Relaxed structures: Cmcm Gd3NbO7(010) on Pbca ZnAs(100)

1 cell of Gd3NbO7(010) on 1 of ZnAs(100), with [100] along [010]; the film is strained by +0.2% and −2.9% in the plane and +0.9% along its normal. The learned potential PET-MAD placed the film on the substrate, for up to three pairs of terminations. DFT then relaxed up to 6 Å on each side of the interface, with the rest of the substrate held and the rest of the film rigid, and the same atoms of each slab alone.

The strained slab of Cmcm Gd3NbO7(010) alone (24 Gd, 8 Nb and 56 O atoms), relaxed in r2SCAN+rVV10:
88
Lattice="7.2148 0 0 0 7.5307 0 0 0 36" pbc="T T F"
O 6.752 0.397 6.36
Gd 1.123 0.398 7.722
Gd 5.166 0.399 7.722
O 3.145 0.398 8.611
O 1.083 2.43 8.783
O 5.207 2.43 8.784
O 1.083 5.897 8.783
O 5.207 5.897 8.783
O 6.752 0.398 9.375
Nb 6.752 2.341 9.953
Nb 6.753 5.986 9.953
Gd 3.144 2.162 10.096
Gd 3.146 6.165 10.096
O 6.753 4.164 10.717
O 3.145 4.164 11.19
O 3.145 0.398 11.422
O 0.948 2.051 11.379
O 5.343 2.051 11.379
O 0.947 6.277 11.379
O 5.342 6.276 11.379
Gd 1.215 4.164 12.473
Gd 5.075 4.164 12.473
Gd 1.434 0.398 12.874
Gd 4.856 0.398 12.874
O 6.753 4.163 13.91
O 6.752 0.398 13.981
O 1.71 2.524 14.025
O 4.579 2.525 14.025
O 1.71 5.803 14.026
O 4.58 5.804 14.025
O 3.145 0.398 14.634
Nb 3.145 2.281 15.34
Gd 6.753 2.281 15.341
Nb 3.145 6.047 15.341
Gd 6.753 6.047 15.342
O 3.145 4.164 16.047
O 1.71 2.037 16.657
O 4.579 2.037 16.657
O 6.753 4.164 16.702
O 1.711 6.291 16.656
O 4.58 6.289 16.657
O 6.752 0.399 16.772
Gd 1.468 4.164 17.81
Gd 4.822 4.164 17.81
Gd 1.215 0.399 18.19
Gd 5.075 0.398 18.19
O 3.145 4.163 19.228
O 3.145 0.398 19.299
O 0.972 2.525 19.343
O 5.317 2.524 19.343
O 0.973 5.804 19.343
O 5.317 5.803 19.343
O 6.752 0.398 19.952
Gd 3.146 2.281 20.658
Nb 6.753 2.281 20.658
Gd 3.145 6.047 20.659
Nb 6.752 6.047 20.659
O 6.752 4.164 21.365
O 0.971 2.037 21.974
O 5.318 2.037 21.975
O 3.145 4.164 22.019
O 0.973 6.289 21.974
O 5.318 6.291 21.974
O 3.145 0.399 22.09
Gd 1.258 4.165 23.122
Gd 5.033 4.164 23.121
Gd 1.468 0.399 23.489
Gd 4.822 0.398 23.487
O 6.752 4.161 24.527
O 1.733 2.505 24.565
O 4.564 2.504 24.569
O 1.727 5.824 24.569
O 4.564 5.824 24.57
O 6.751 0.397 24.775
O 3.144 0.399 25.205
Gd 6.742 2.397 25.844
Gd 6.746 5.927 25.842
Nb 3.142 2.209 25.99
Nb 3.143 6.121 25.993
O 3.142 4.165 26.525
O 1.581 2.139 27.149
O 4.704 2.137 27.152
O 1.584 6.191 27.153
O 4.702 6.189 27.155
O 6.747 4.165 27.344
Gd 1.562 4.164 28.153
Gd 4.72 4.162 28.157
O 3.138 4.159 29.484
